Relaxed point defects in Pd3Au2 (C2/m)

Each is one defect in a periodic cell, named by the atoms that it adds and removes. Nearby atoms may have rearranged, and its site needn't be the most stable one. Unless it was free, the lattice is the bulk crystal's, which may come from another functional.

One Pd vacancy (Au20Pd29), relaxed in r2SCAN:
49
Lattice="-0.0124 -3.9938 -8.9343 8.9249 -1.9969 -4.4555 4.4717 -7.9876 4.473" pbc="T T T"
Au 9.849 -7.945 -11.631
Au 8.029 -5.989 -10.7
Pd 10.713 -9.978 -9.806
Pd 8.922 -7.985 -8.923
Pd 4.432 -5.981 -8.918
Pd 0.015 -3.996 -8.936
Pd 11.606 -11.988 -8.036
Pd 7.13 -9.994 -8.033
Pd 7.12 -5.983 -8.044
Au 5.347 -7.985 -7.157
Au 5.303 -3.993 -7.18
Au 9.815 -9.992 -7.147
Au 9.817 -5.987 -7.149
Au 3.546 -5.962 -6.256
Au 8.003 -11.981 -6.155
Au 8.019 -7.985 -6.224
Au 8.017 -3.989 -6.229
Pd 1.787 -3.991 -5.356
Pd 10.702 -11.982 -5.334
Pd 6.253 -10 -5.328
Pd 10.715 -7.986 -5.338
Pd 6.24 -5.982 -5.346
Pd 4.465 -7.995 -4.461
Pd 8.928 -5.979 -4.45
Pd 4.454 -3.992 -4.47
Pd 8.905 -9.991 -4.45
Pd 11.592 -9.994 -3.572
Pd 7.133 -7.997 -3.574
Pd 2.674 -5.991 -3.588
Pd 7.147 -3.986 -3.573
Pd 2.678 -1.992 -3.578
Au 5.397 -10.029 -2.708
Au 9.818 -7.991 -2.682
Au 5.361 -5.988 -2.69
Au 5.356 -1.992 -2.68
Au 8.018 -10.015 -1.785
Au 3.569 -7.995 -1.769
Au 8.037 -5.984 -1.758
Au 3.562 -3.99 -1.76
Pd 10.709 -9.991 -0.872
Pd 6.259 -7.999 -0.884
Pd 6.258 -3.995 -0.874
Pd 1.795 -1.978 -0.863
Pd 4.469 -9.986 -0.001
Pd 8.929 -7.991 0.019
Pd 4.467 -5.997 0.008
Pd 2.67 -3.983 0.892
Au 5.374 -7.993 1.782
Au 3.569 -5.999 2.701

One Au vacancy (Au19Pd30, net moment 1.8 μB), relaxed in r2SCAN:
49
Lattice="-0.0124 -3.9938 -8.9343 8.9249 -1.9969 -4.4555 4.4717 -7.9876 4.473" pbc="T T T"
Au 9.831 -7.976 -11.612
Au 8.013 -5.983 -10.679
Pd 10.717 -9.972 -9.805
Pd 8.917 -7.982 -8.917
Pd 4.464 -5.952 -8.906
Pd 8.901 -3.997 -8.918
Pd 2.708 -3.997 -8.052
Pd 11.6 -11.981 -8.027
Pd 7.125 -9.991 -8.044
Pd 7.081 -5.96 -8.02
Au 5.347 -7.98 -7.151
Au 9.803 -5.979 -7.152
Au 9.82 -9.99 -7.149
Au 3.616 -5.927 -6.258
Au 7.923 -3.993 -6.262
Au 8.022 -11.986 -6.237
Au 8.016 -7.988 -6.225
Pd 6.237 -5.971 -5.353
Pd 1.801 -3.992 -5.355
Pd 10.684 -11.982 -5.26
Pd 6.248 -9.998 -5.344
Pd 10.708 -7.99 -5.334
Pd 4.465 -7.981 -4.465
Pd 8.918 -5.974 -4.463
Pd 4.491 -3.992 -4.488
Pd 8.918 -2.009 -4.462
Pd 8.938 -10.024 -4.439
Pd 11.555 -10.015 -3.555
Pd 7.149 -8.001 -3.572
Pd 2.68 -5.981 -3.591
Pd 7.138 -3.989 -3.58
Pd 2.681 -2.005 -3.606
Au 5.377 -9.995 -2.689
Au 9.825 -7.991 -2.69
Au 5.365 -5.991 -2.688
Au 5.364 -1.991 -2.685
Au 8.09 -10.05 -1.796
Au 3.559 -7.997 -1.757
Au 8.035 -5.982 -1.761
Au 3.561 -3.986 -1.768
Pd 10.707 -10.007 -0.885
Pd 6.263 -7.999 -0.88
Pd 6.248 -3.983 -0.864
Pd 1.779 -1.989 -0.887
Pd 8.937 -7.998 -0.006
Pd 4.459 -5.995 0.007
Pd 2.684 -3.978 0.887
Au 5.347 -8.005 1.77
Au 3.56 -5.997 2.704
